Relaxed structures from a DFT study of these cases:
- a 2-atom Al cluster on Cu(100)
- a single Al adatom on Cu(100)
- a 3-atom Al cluster on Cu(100)
- a 4-atom Al cluster on Cu(100)
- a 5-atom Al cluster on Cu(100)
- a 6-atom Al cluster on Cu(100)

They can include metastable forms and reference structures, such as a clean host or a free molecule. Learned potentials proposed many of the starting structures, and made any amorphous part.

A slab (AlCu80), relaxed in r2SCAN+rVV10 with the first 32 atoms held:
81
Lattice="10.0709 0 0 0 10.0709 0 0 0 25.6" pbc="T T F"
Cu 0 0 2
Cu 2.518 0 2
Cu 5.035 0 2
Cu 7.553 0 2
Cu 0 2.518 2
Cu 2.518 2.518 2
Cu 5.035 2.518 2
Cu 7.553 2.518 2
Cu 0 5.035 2
Cu 2.518 5.035 2
Cu 5.035 5.035 2
Cu 7.553 5.035 2
Cu 0 7.553 2
Cu 2.518 7.553 2
Cu 5.035 7.553 2
Cu 7.553 7.553 2
Cu 1.259 1.259 3.78
Cu 3.777 1.259 3.78
Cu 6.294 1.259 3.78
Cu 8.812 1.259 3.78
Cu 1.259 3.777 3.78
Cu 3.777 3.777 3.78
Cu 6.294 3.777 3.78
Cu 8.812 3.777 3.78
Cu 1.259 6.294 3.78
Cu 3.777 6.294 3.78
Cu 6.294 6.294 3.78
Cu 8.812 6.294 3.78
Cu 1.259 8.812 3.78
Cu 3.777 8.812 3.78
Cu 6.294 8.812 3.78
Cu 8.812 8.812 3.78
Cu -0.001 -0.001 5.563
Cu 2.519 -0.001 5.563
Cu 5.032 0.002 5.567
Cu 7.557 0.002 5.566
Cu -0.001 2.519 5.563
Cu 2.519 2.519 5.563
Cu 5.032 2.515 5.567
Cu 7.556 2.515 5.566
Cu 0.002 5.032 5.567
Cu 2.515 5.032 5.567
Cu 5.038 5.038 5.564
Cu 7.55 5.038 5.564
Cu 0.002 7.557 5.566
Cu 2.515 7.557 5.566
Cu 5.038 7.55 5.564
Cu 7.55 7.55 5.563
Cu 1.259 1.259 7.344
Cu 3.778 3.778 7.349
Cu 8.81 3.779 7.349
Cu 3.778 8.81 7.349
Cu 8.81 8.81 7.349
Cu 3.766 1.259 7.361
Cu 6.294 1.259 7.352
Cu 8.823 1.259 7.361
Cu 1.259 3.766 7.361
Cu 6.294 3.772 7.356
Cu 1.259 6.295 7.352
Cu 3.772 6.294 7.356
Cu 6.295 6.294 7.355
Cu 8.817 6.294 7.356
Cu 1.259 8.823 7.361
Cu 6.295 8.816 7.356
Cu 5.039 0.001 9.085
Cu 7.55 0.001 9.085
Cu 2.549 2.549 9.125
Cu 5.039 2.516 9.085
Cu 7.55 2.516 9.085
Cu 10.04 2.549 9.125
Cu 0.002 5.039 9.085
Cu 2.516 5.039 9.085
Cu 5.035 5.035 9.077
Cu 7.554 5.035 9.077
Cu 0.002 7.55 9.085
Cu 2.517 7.55 9.085
Cu 5.035 7.554 9.077
Cu 7.554 7.554 9.077
Cu 2.549 10.04 9.125
Cu 10.039 10.04 9.125
Al 1.259 1.259 10.711

A slab (AlCu80), relaxed in RPBE with the first 32 atoms held:
81
Lattice="10.3891 0 0 0 10.3891 0 0 0 26.409" pbc="T T F"
Cu 0 0 2.063
Cu 2.598 0 2.063
Cu 5.194 0 2.063
Cu 7.792 0 2.063
Cu 0 2.598 2.063
Cu 2.598 2.598 2.063
Cu 5.194 2.598 2.063
Cu 7.792 2.598 2.063
Cu 0 5.194 2.063
Cu 2.598 5.194 2.063
Cu 5.194 5.194 2.063
Cu 7.792 5.194 2.063
Cu 0 7.792 2.063
Cu 2.598 7.792 2.063
Cu 5.194 7.792 2.063
Cu 7.792 7.792 2.063
Cu 1.299 1.299 3.9
Cu 3.896 1.299 3.9
Cu 6.493 1.299 3.9
Cu 9.091 1.299 3.9
Cu 1.299 3.896 3.9
Cu 3.896 3.896 3.9
Cu 6.493 3.896 3.9
Cu 9.091 3.896 3.9
Cu 1.299 6.493 3.9
Cu 3.896 6.493 3.9
Cu 6.493 6.493 3.9
Cu 9.091 6.493 3.9
Cu 1.299 9.091 3.9
Cu 3.896 9.091 3.9
Cu 6.493 9.091 3.9
Cu 9.091 9.091 3.9
Cu 5.191 0.003 5.739
Cu 7.796 0.003 5.739
Cu 2.599 2.599 5.736
Cu 5.191 2.595 5.739
Cu 7.796 2.595 5.739
Cu 10.388 2.599 5.736
Cu 0.003 5.191 5.739
Cu 2.595 5.191 5.739
Cu 5.197 5.197 5.735
Cu 7.789 5.197 5.735
Cu 0.003 7.796 5.739
Cu 2.595 7.796 5.739
Cu 5.197 7.789 5.735
Cu 7.789 7.789 5.735
Cu 2.599 10.388 5.736
Cu 10.388 10.388 5.736
Cu 1.299 1.299 7.567
Cu 3.883 1.299 7.588
Cu 6.493 1.299 7.576
Cu 9.104 1.299 7.588
Cu 1.299 3.883 7.588
Cu 3.897 3.897 7.576
Cu 6.493 3.892 7.579
Cu 9.09 3.897 7.576
Cu 1.299 6.493 7.576
Cu 3.892 6.493 7.579
Cu 6.493 6.493 7.58
Cu 9.095 6.493 7.579
Cu 1.299 9.104 7.588
Cu 3.897 9.09 7.576
Cu 6.493 9.095 7.579
Cu 9.09 9.09 7.576
Cu 5.195 5.195 9.349
Cu 7.792 5.195 9.349
Cu 5.195 7.792 9.349
Cu 7.792 7.792 9.349
Cu 5.198 0.001 9.355
Cu 7.788 0.001 9.355
Cu 2.627 2.627 9.408
Cu 5.198 2.596 9.355
Cu 7.788 2.596 9.355
Cu 10.36 2.627 9.408
Cu 0.001 5.199 9.355
Cu 2.596 5.199 9.355
Cu 0.001 7.788 9.355
Cu 2.596 7.788 9.355
Cu 2.627 10.36 9.408
Cu 10.36 10.36 9.408
Al 1.299 1.299 11.017

A slab (AlCu80), relaxed in PBEsol with the first 32 atoms held:
81
Lattice="10.08 0 0 0 10.08 0 0 0 25.623" pbc="T T F"
Cu 0 0 2.002
Cu 2.52 0 2.002
Cu 5.04 0 2.002
Cu 7.56 0 2.002
Cu 0 2.52 2.002
Cu 2.52 2.52 2.002
Cu 5.04 2.52 2.002
Cu 7.56 2.52 2.002
Cu 0 5.04 2.002
Cu 2.52 5.04 2.002
Cu 5.04 5.04 2.002
Cu 7.56 5.04 2.002
Cu 0 7.56 2.002
Cu 2.52 7.56 2.002
Cu 5.04 7.56 2.002
Cu 7.56 7.56 2.002
Cu 1.26 1.26 3.783
Cu 3.78 1.26 3.783
Cu 6.3 1.26 3.783
Cu 8.82 1.26 3.783
Cu 1.26 3.78 3.783
Cu 3.78 3.78 3.783
Cu 6.3 3.78 3.783
Cu 8.82 3.78 3.783
Cu 1.26 6.3 3.783
Cu 3.78 6.3 3.783
Cu 6.3 6.3 3.783
Cu 8.82 6.3 3.783
Cu 1.26 8.82 3.783
Cu 3.78 8.82 3.783
Cu 6.3 8.82 3.783
Cu 8.82 8.82 3.783
Cu -0.001 -0.001 5.566
Cu 2.521 -0.001 5.566
Cu 5.037 0.002 5.57
Cu 7.563 0.002 5.569
Cu -0.001 2.521 5.566
Cu 2.521 2.521 5.566
Cu 5.037 2.518 5.57
Cu 7.563 2.518 5.569
Cu 0.002 5.037 5.57
Cu 2.518 5.037 5.57
Cu 5.043 5.043 5.567
Cu 7.557 5.043 5.567
Cu 0.002 7.563 5.569
Cu 2.518 7.563 5.569
Cu 5.043 7.557 5.567
Cu 7.557 7.557 5.566
Cu 1.26 1.26 7.347
Cu 3.769 1.26 7.364
Cu 6.3 1.26 7.356
Cu 8.831 1.26 7.364
Cu 1.26 3.769 7.364
Cu 3.782 3.782 7.353
Cu 6.3 3.775 7.359
Cu 8.818 3.782 7.353
Cu 1.26 6.3 7.356
Cu 3.776 6.3 7.359
Cu 6.3 6.3 7.359
Cu 8.825 6.3 7.359
Cu 1.26 8.831 7.364
Cu 3.782 8.818 7.353
Cu 6.3 8.825 7.359
Cu 8.818 8.818 7.352
Cu 5.043 0.001 9.086
Cu 7.556 0.001 9.086
Cu 5.043 2.518 9.086
Cu 7.557 2.518 9.086
Cu 2.551 2.551 9.125
Cu 10.049 2.552 9.125
Cu 0.002 5.044 9.086
Cu 2.519 5.044 9.086
Cu 5.039 5.039 9.078
Cu 7.561 5.039 9.078
Cu 0.002 7.557 9.086
Cu 2.519 7.557 9.086
Cu 5.04 7.561 9.078
Cu 7.561 7.561 9.078
Cu 2.551 10.049 9.125
Cu 10.048 10.049 9.125
Al 1.26 1.26 10.713

A slab (Al2Cu80), relaxed in r2SCAN+rVV10 with the first 32 atoms held:
82
Lattice="10.0709 0 0 0 10.0709 0 0 0 25.6" pbc="T T F"
Cu 0 0 2
Cu 2.518 0 2
Cu 5.035 0 2
Cu 7.553 0 2
Cu 0 2.518 2
Cu 2.518 2.518 2
Cu 5.035 2.518 2
Cu 7.553 2.518 2
Cu 0 5.035 2
Cu 2.518 5.035 2
Cu 5.035 5.035 2
Cu 7.553 5.035 2
Cu 0 7.553 2
Cu 2.518 7.553 2
Cu 5.035 7.553 2
Cu 7.553 7.553 2
Cu 1.259 1.259 3.78
Cu 3.777 1.259 3.78
Cu 6.294 1.259 3.78
Cu 8.812 1.259 3.78
Cu 1.259 3.777 3.78
Cu 3.777 3.777 3.78
Cu 6.294 3.777 3.78
Cu 8.812 3.777 3.78
Cu 1.259 6.294 3.78
Cu 3.777 6.294 3.78
Cu 6.294 6.294 3.78
Cu 8.812 6.294 3.78
Cu 1.259 8.812 3.78
Cu 3.777 8.812 3.78
Cu 6.294 8.812 3.78
Cu 8.812 8.812 3.78
Cu 0 0 5.559
Cu 5.035 -0.001 5.566
Cu 0 2.525 5.562
Cu 2.513 2.521 5.558
Cu 5.035 2.513 5.564
Cu 7.558 2.521 5.558
Cu 0 5.029 5.562
Cu 2.513 5.032 5.558
Cu 5.035 5.04 5.564
Cu 7.558 5.032 5.558
Cu 0 7.553 5.559
Cu 2.523 7.559 5.572
Cu 5.035 7.554 5.566
Cu 7.548 7.559 5.572
Cu 2.523 10.065 5.572
Cu 7.548 10.065 5.572
Cu 1.254 1.256 7.345
Cu 3.767 1.258 7.343
Cu 6.304 1.258 7.343
Cu 8.817 1.256 7.345
Cu 3.776 3.777 7.342
Cu 6.295 3.777 7.342
Cu 1.254 6.297 7.345
Cu 3.767 6.295 7.343
Cu 6.304 6.295 7.343
Cu 8.817 6.297 7.345
Cu 1.26 8.812 7.347
Cu 8.811 8.812 7.347
Cu 1.262 3.777 7.356
Cu 8.809 3.777 7.357
Cu 3.792 8.812 7.379
Cu 6.279 8.812 7.379
Cu 2.467 0.034 9.121
Cu 7.604 0.034 9.121
Cu 5.036 0.112 9.136
Cu 0 2.514 9.077
Cu 2.52 2.521 9.076
Cu 5.035 2.543 9.073
Cu 7.55 2.521 9.076
Cu 0 5.039 9.077
Cu 2.52 5.032 9.076
Cu 5.035 5.01 9.073
Cu 7.55 5.032 9.076
Cu 5.036 7.441 9.136
Cu 2.467 7.519 9.122
Cu 7.604 7.519 9.121
Cu 0 7.559 9.09
Cu 0 10.066 9.09
Al 3.712 8.812 10.712
Al 6.361 8.812 10.712

A slab (Al2Cu80), relaxed in RPBE with the first 32 atoms held:
82
Lattice="10.3891 0 0 0 10.3891 0 0 0 26.409" pbc="T T F"
Cu 0 0 2.063
Cu 2.598 0 2.063
Cu 5.194 0 2.063
Cu 7.792 0 2.063
Cu 0 2.598 2.063
Cu 2.598 2.598 2.063
Cu 5.194 2.598 2.063
Cu 7.792 2.598 2.063
Cu 0 5.194 2.063
Cu 2.598 5.194 2.063
Cu 5.194 5.194 2.063
Cu 7.792 5.194 2.063
Cu 0 7.792 2.063
Cu 2.598 7.792 2.063
Cu 5.194 7.792 2.063
Cu 7.792 7.792 2.063
Cu 1.299 1.299 3.9
Cu 3.896 1.299 3.9
Cu 6.493 1.299 3.9
Cu 9.091 1.299 3.9
Cu 1.299 3.896 3.9
Cu 3.896 3.896 3.9
Cu 6.493 3.896 3.9
Cu 9.091 3.896 3.9
Cu 1.299 6.493 3.9
Cu 3.896 6.493 3.9
Cu 6.493 6.493 3.9
Cu 9.091 6.493 3.9
Cu 1.299 9.091 3.9
Cu 3.896 9.091 3.9
Cu 6.493 9.091 3.9
Cu 9.091 9.091 3.9
Cu 0 -0.001 5.735
Cu 5.195 0 5.738
Cu 0 2.602 5.735
Cu 2.591 2.6 5.729
Cu 5.195 2.591 5.735
Cu 7.798 2.6 5.729
Cu 0 5.19 5.735
Cu 2.591 5.192 5.73
Cu 5.195 5.201 5.735
Cu 7.798 5.192 5.73
Cu 0 7.793 5.735
Cu 2.603 7.797 5.744
Cu 5.195 7.792 5.738
Cu 7.787 7.797 5.744
Cu 2.603 10.384 5.744
Cu 7.787 10.384 5.744
Cu 1.296 1.293 7.575
Cu 3.885 1.296 7.569
Cu 6.504 1.297 7.568
Cu 9.093 1.293 7.575
Cu 1.302 3.896 7.58
Cu 3.895 3.896 7.563
Cu 6.495 3.896 7.563
Cu 9.088 3.896 7.58
Cu 1.296 6.499 7.576
Cu 3.885 6.496 7.569
Cu 6.504 6.495 7.569
Cu 9.093 6.499 7.575
Cu 1.304 9.091 7.577
Cu 3.912 9.091 7.603
Cu 6.477 9.091 7.603
Cu 9.086 9.091 7.577
Cu 0 2.594 9.349
Cu 2.599 2.601 9.345
Cu 5.195 2.627 9.341
Cu 7.79 2.6 9.346
Cu 0 5.198 9.349
Cu 2.599 5.191 9.345
Cu 5.195 5.165 9.34
Cu 7.79 5.191 9.346
Cu 2.548 0.032 9.412
Cu 7.841 0.032 9.411
Cu 5.195 0.123 9.412
Cu 5.195 7.669 9.413
Cu 0 7.797 9.36
Cu 2.549 7.76 9.412
Cu 7.841 7.76 9.411
Cu 0 10.384 9.36
Al 3.852 9.091 11.01
Al 6.539 9.091 11.01

A slab (Al2Cu80), relaxed in PBEsol with the first 32 atoms held:
82
Lattice="10.08 0 0 0 10.08 0 0 0 25.623" pbc="T T F"
Cu 0 0 2.002
Cu 2.52 0 2.002
Cu 5.04 0 2.002
Cu 7.56 0 2.002
Cu 0 2.52 2.002
Cu 2.52 2.52 2.002
Cu 5.04 2.52 2.002
Cu 7.56 2.52 2.002
Cu 0 5.04 2.002
Cu 2.52 5.04 2.002
Cu 5.04 5.04 2.002
Cu 7.56 5.04 2.002
Cu 0 7.56 2.002
Cu 2.52 7.56 2.002
Cu 5.04 7.56 2.002
Cu 7.56 7.56 2.002
Cu 1.26 1.26 3.783
Cu 3.78 1.26 3.783
Cu 6.3 1.26 3.783
Cu 8.82 1.26 3.783
Cu 1.26 3.78 3.783
Cu 3.78 3.78 3.783
Cu 6.3 3.78 3.783
Cu 8.82 3.78 3.783
Cu 1.26 6.3 3.783
Cu 3.78 6.3 3.783
Cu 6.3 6.3 3.783
Cu 8.82 6.3 3.783
Cu 1.26 8.82 3.783
Cu 3.78 8.82 3.783
Cu 6.3 8.82 3.783
Cu 8.82 8.82 3.783
Cu 0 0 5.562
Cu 5.04 -0.001 5.569
Cu 0 2.527 5.565
Cu 2.515 2.523 5.561
Cu 5.04 2.515 5.567
Cu 7.565 2.523 5.561
Cu 0 5.033 5.565
Cu 2.515 5.037 5.561
Cu 5.04 5.045 5.567
Cu 7.565 5.037 5.561
Cu 0 7.56 5.562
Cu 2.526 7.565 5.575
Cu 5.04 7.561 5.569
Cu 7.555 7.565 5.575
Cu 2.525 10.074 5.575
Cu 7.555 10.074 5.575
Cu 1.255 1.258 7.349
Cu 3.771 1.259 7.347
Cu 6.309 1.259 7.347
Cu 8.825 1.258 7.348
Cu 3.78 3.78 7.345
Cu 6.3 3.78 7.345
Cu 1.255 6.303 7.349
Cu 3.771 6.301 7.347
Cu 6.309 6.301 7.347
Cu 8.825 6.303 7.349
Cu 1.263 3.78 7.36
Cu 8.816 3.78 7.36
Cu 1.261 8.82 7.351
Cu 3.795 8.82 7.383
Cu 6.285 8.82 7.383
Cu 8.819 8.82 7.351
Cu 2.47 0.034 9.122
Cu 7.611 0.034 9.121
Cu 5.04 0.112 9.137
Cu 0 2.516 9.078
Cu 2.523 2.523 9.076
Cu 5.04 2.546 9.074
Cu 7.557 2.523 9.077
Cu 0 5.044 9.078
Cu 2.523 5.037 9.077
Cu 5.04 5.014 9.074
Cu 7.557 5.037 9.077
Cu 5.04 7.448 9.137
Cu 2.47 7.526 9.122
Cu 7.611 7.526 9.122
Cu 0 7.565 9.091
Cu 0 10.075 9.091
Al 3.715 8.82 10.714
Al 6.367 8.82 10.714

A slab (Al3Cu80), relaxed in r2SCAN+rVV10 with the first 32 atoms held:
83
Lattice="10.0709 0 0 0 10.0709 0 0 0 25.6" pbc="T T F"
Cu 0 0 2
Cu 2.518 0 2
Cu 5.035 0 2
Cu 7.553 0 2
Cu 0 2.518 2
Cu 2.518 2.518 2
Cu 5.035 2.518 2
Cu 7.553 2.518 2
Cu 0 5.035 2
Cu 2.518 5.035 2
Cu 5.035 5.035 2
Cu 7.553 5.035 2
Cu 0 7.553 2
Cu 2.518 7.553 2
Cu 5.035 7.553 2
Cu 7.553 7.553 2
Cu 1.259 1.259 3.78
Cu 3.777 1.259 3.78
Cu 6.294 1.259 3.78
Cu 8.812 1.259 3.78
Cu 1.259 3.777 3.78
Cu 3.777 3.777 3.78
Cu 6.294 3.777 3.78
Cu 8.812 3.777 3.78
Cu 1.259 6.294 3.78
Cu 3.777 6.294 3.78
Cu 6.294 6.294 3.78
Cu 8.812 6.294 3.78
Cu 1.259 8.812 3.78
Cu 3.777 8.812 3.78
Cu 6.294 8.812 3.78
Cu 8.812 8.812 3.78
Cu 0.005 -0.001 5.559
Cu 2.513 -0.001 5.559
Cu 5.038 0.005 5.568
Cu 7.551 0.005 5.568
Cu 0.002 2.513 5.556
Cu 2.516 2.513 5.556
Cu 5.043 2.525 5.577
Cu 7.545 2.525 5.577
Cu 0.002 5.04 5.557
Cu 2.516 5.04 5.557
Cu 5.043 5.029 5.578
Cu 7.545 5.029 5.577
Cu 5.038 7.548 5.568
Cu 7.551 7.548 5.568
Cu 0.005 7.554 5.559
Cu 2.513 7.554 5.559
Cu 1.259 1.256 7.345
Cu 3.78 1.253 7.346
Cu 8.808 1.253 7.346
Cu 1.259 3.776 7.337
Cu 3.768 3.777 7.332
Cu 8.821 3.777 7.332
Cu 1.259 6.297 7.345
Cu 3.78 6.301 7.346
Cu 8.808 6.301 7.346
Cu 3.778 8.812 7.339
Cu 6.294 8.812 7.345
Cu 8.81 8.812 7.339
Cu 6.294 1.27 7.373
Cu 6.294 3.777 7.423
Cu 6.294 6.284 7.373
Cu 1.259 8.812 7.359
Cu 0.001 0.002 9.08
Cu 2.517 0.002 9.08
Cu 0.025 2.52 9.073
Cu 2.493 2.52 9.073
Cu 4.93 2.512 9.146
Cu 7.659 2.512 9.146
Cu 0.025 5.033 9.073
Cu 2.493 5.033 9.073
Cu 4.93 5.042 9.146
Cu 7.659 5.042 9.146
Cu 0.001 7.551 9.08
Cu 2.517 7.551 9.08
Cu 5.004 7.586 9.12
Cu 7.585 7.586 9.12
Cu 5.004 10.039 9.12
Cu 7.585 10.039 9.12
Al 6.294 1.183 10.737
Al 6.294 6.37 10.737
Al 6.295 3.777 10.8

A slab (Al3Cu80), relaxed in r2SCAN+rVV10 with the first 32 atoms held:
83
Lattice="10.0709 0 0 0 10.0709 0 0 0 25.6" pbc="T T F"
Cu 0 0 2
Cu 2.518 0 2
Cu 5.035 0 2
Cu 7.553 0 2
Cu 0 2.518 2
Cu 2.518 2.518 2
Cu 5.035 2.518 2
Cu 7.553 2.518 2
Cu 0 5.035 2
Cu 2.518 5.035 2
Cu 5.035 5.035 2
Cu 7.553 5.035 2
Cu 0 7.553 2
Cu 2.518 7.553 2
Cu 5.035 7.553 2
Cu 7.553 7.553 2
Cu 1.259 1.259 3.78
Cu 3.777 1.259 3.78
Cu 6.294 1.259 3.78
Cu 8.812 1.259 3.78
Cu 1.259 3.777 3.78
Cu 3.777 3.777 3.78
Cu 6.294 3.777 3.78
Cu 8.812 3.777 3.78
Cu 1.259 6.294 3.78
Cu 3.777 6.294 3.78
Cu 6.294 6.294 3.78
Cu 8.812 6.294 3.78
Cu 1.259 8.812 3.78
Cu 3.777 8.812 3.78
Cu 6.294 8.812 3.78
Cu 8.812 8.812 3.78
Cu 0 0.001 5.568
Cu 2.512 0.004 5.571
Cu 7.559 0.004 5.571
Cu 0 2.518 5.567
Cu 2.513 2.515 5.571
Cu 5.035 2.519 5.56
Cu 7.558 2.515 5.571
Cu 0 5.033 5.567
Cu 2.517 5.037 5.565
Cu 5.035 5.044 5.559
Cu 7.554 5.037 5.565
Cu 5.035 7.545 5.561
Cu 0 7.555 5.566
Cu 2.518 7.551 5.562
Cu 7.553 7.551 5.562
Cu 5.035 10.069 5.559
Cu 3.779 1.259 7.342
Cu 6.292 1.259 7.342
Cu 3.78 3.777 7.342
Cu 6.291 3.777 7.342
Cu 3.78 8.811 7.342
Cu 6.291 8.811 7.342
Cu 1.244 1.26 7.374
Cu 8.827 1.26 7.374
Cu 1.257 3.769 7.358
Cu 8.814 3.769 7.358
Cu 1.256 6.295 7.356
Cu 3.772 6.294 7.357
Cu 6.298 6.294 7.357
Cu 8.815 6.295 7.356
Cu 1.258 8.819 7.354
Cu 8.813 8.819 7.354
Cu 5.035 0.003 9.088
Cu 2.562 2.544 9.103
Cu 5.036 2.514 9.088
Cu 7.509 2.544 9.104
Cu 2.517 5.035 9.082
Cu 5.035 5.031 9.075
Cu 7.554 5.036 9.082
Cu 0 5.053 9.092
Cu 0 7.538 9.093
Cu 2.517 7.554 9.081
Cu 5.035 7.556 9.075
Cu 7.554 7.554 9.081
Cu 2.563 10.045 9.101
Cu 7.508 10.046 9.101
Cu 0 2.588 9.181
Cu 0 10 9.173
Al 1.427 1.265 10.788
Al 8.644 1.264 10.788
Al 0 0.801 12.912

A slab (Al3Cu80), relaxed in RPBE with the first 32 atoms held:
83
Lattice="10.3891 0 0 0 10.3891 0 0 0 26.409" pbc="T T F"
Cu 0 0 2.063
Cu 2.598 0 2.063
Cu 5.194 0 2.063
Cu 7.792 0 2.063
Cu 0 2.598 2.063
Cu 2.598 2.598 2.063
Cu 5.194 2.598 2.063
Cu 7.792 2.598 2.063
Cu 0 5.194 2.063
Cu 2.598 5.194 2.063
Cu 5.194 5.194 2.063
Cu 7.792 5.194 2.063
Cu 0 7.792 2.063
Cu 2.598 7.792 2.063
Cu 5.194 7.792 2.063
Cu 7.792 7.792 2.063
Cu 1.299 1.299 3.9
Cu 3.896 1.299 3.9
Cu 6.493 1.299 3.9
Cu 9.091 1.299 3.9
Cu 1.299 3.896 3.9
Cu 3.896 3.896 3.9
Cu 6.493 3.896 3.9
Cu 9.091 3.896 3.9
Cu 1.299 6.493 3.9
Cu 3.896 6.493 3.9
Cu 6.493 6.493 3.9
Cu 9.091 6.493 3.9
Cu 1.299 9.091 3.9
Cu 3.896 9.091 3.9
Cu 6.493 9.091 3.9
Cu 9.091 9.091 3.9
Cu 5.198 0.003 5.742
Cu 7.789 0.003 5.742
Cu 0.001 2.591 5.725
Cu 2.597 2.591 5.725
Cu 5.203 2.604 5.749
Cu 7.784 2.604 5.748
Cu 0.001 5.202 5.725
Cu 2.597 5.202 5.725
Cu 5.203 5.189 5.749
Cu 7.784 5.189 5.749
Cu 0.003 7.795 5.731
Cu 2.595 7.795 5.731
Cu 5.198 7.789 5.742
Cu 7.789 7.789 5.742
Cu 0.003 10.386 5.731
Cu 2.595 10.386 5.731
Cu 3.884 3.896 7.549
Cu 9.102 3.896 7.549
Cu 1.299 1.294 7.563
Cu 3.901 1.289 7.571
Cu 6.493 1.313 7.6
Cu 9.085 1.289 7.571
Cu 1.299 3.896 7.551
Cu 1.299 6.498 7.563
Cu 3.901 6.503 7.571
Cu 6.493 6.479 7.6
Cu 9.085 6.503 7.571
Cu 1.299 9.091 7.581
Cu 3.904 9.091 7.574
Cu 6.493 9.091 7.581
Cu 9.082 9.091 7.574
Cu 6.493 3.896 7.651
Cu 0.002 0.003 9.347
Cu 2.595 0.002 9.348
Cu 0.033 2.599 9.335
Cu 2.565 2.599 9.335
Cu 0.033 5.193 9.335
Cu 2.565 5.193 9.335
Cu 0.002 7.79 9.348
Cu 2.595 7.79 9.348
Cu 5.066 2.595 9.42
Cu 7.921 2.595 9.42
Cu 5.066 5.197 9.42
Cu 7.921 5.197 9.42
Cu 5.165 7.822 9.41
Cu 7.821 7.822 9.41
Cu 5.165 10.359 9.41
Cu 7.821 10.359 9.41
Al 6.493 1.261 11.018
Al 6.493 6.531 11.018
Al 6.493 3.896 11.06

A slab (Al3Cu80), relaxed in PBEsol with the first 32 atoms held:
83
Lattice="10.08 0 0 0 10.08 0 0 0 25.623" pbc="T T F"
Cu 0 0 2.002
Cu 2.52 0 2.002
Cu 5.04 0 2.002
Cu 7.56 0 2.002
Cu 0 2.52 2.002
Cu 2.52 2.52 2.002
Cu 5.04 2.52 2.002
Cu 7.56 2.52 2.002
Cu 0 5.04 2.002
Cu 2.52 5.04 2.002
Cu 5.04 5.04 2.002
Cu 7.56 5.04 2.002
Cu 0 7.56 2.002
Cu 2.52 7.56 2.002
Cu 5.04 7.56 2.002
Cu 7.56 7.56 2.002
Cu 1.26 1.26 3.783
Cu 3.78 1.26 3.783
Cu 6.3 1.26 3.783
Cu 8.82 1.26 3.783
Cu 1.26 3.78 3.783
Cu 3.78 3.78 3.783
Cu 6.3 3.78 3.783
Cu 8.82 3.78 3.783
Cu 1.26 6.3 3.783
Cu 3.78 6.3 3.783
Cu 6.3 6.3 3.783
Cu 8.82 6.3 3.783
Cu 1.26 8.82 3.783
Cu 3.78 8.82 3.783
Cu 6.3 8.82 3.783
Cu 8.82 8.82 3.783
Cu 0.004 0 5.561
Cu 2.516 0 5.561
Cu 5.043 0.005 5.57
Cu 7.557 0.005 5.57
Cu 0.001 2.515 5.559
Cu 2.519 2.515 5.559
Cu 5.048 2.527 5.579
Cu 7.552 2.527 5.578
Cu 0.001 5.045 5.559
Cu 2.519 5.045 5.559
Cu 5.048 5.034 5.579
Cu 7.552 5.034 5.579
Cu 0.004 7.561 5.561
Cu 2.516 7.561 5.561
Cu 5.043 7.555 5.57
Cu 7.557 7.555 5.57
Cu 1.26 1.258 7.345
Cu 3.784 1.254 7.347
Cu 8.816 1.254 7.347
Cu 1.26 3.78 7.337
Cu 3.772 3.78 7.334
Cu 8.828 3.78 7.334
Cu 1.26 6.303 7.345
Cu 3.784 6.306 7.347
Cu 8.816 6.306 7.347
Cu 3.781 8.82 7.339
Cu 6.3 8.82 7.347
Cu 8.819 8.82 7.339
Cu 6.3 1.271 7.375
Cu 6.3 3.78 7.425
Cu 6.3 6.289 7.375
Cu 1.26 8.82 7.357
Cu 0.002 0.002 9.076
Cu 2.519 0.002 9.076
Cu 0.025 2.522 9.071
Cu 2.495 2.522 9.071
Cu 4.934 2.513 9.147
Cu 7.666 2.513 9.147
Cu 0.025 5.038 9.071
Cu 2.495 5.038 9.071
Cu 4.934 5.048 9.147
Cu 7.666 5.048 9.147
Cu 0.002 7.558 9.076
Cu 2.519 7.558 9.077
Cu 5.007 7.594 9.118
Cu 7.593 7.594 9.118
Cu 5.007 10.046 9.118
Cu 7.593 10.046 9.118
Al 6.3 1.174 10.733
Al 6.3 6.386 10.733
Al 6.3 3.78 10.793
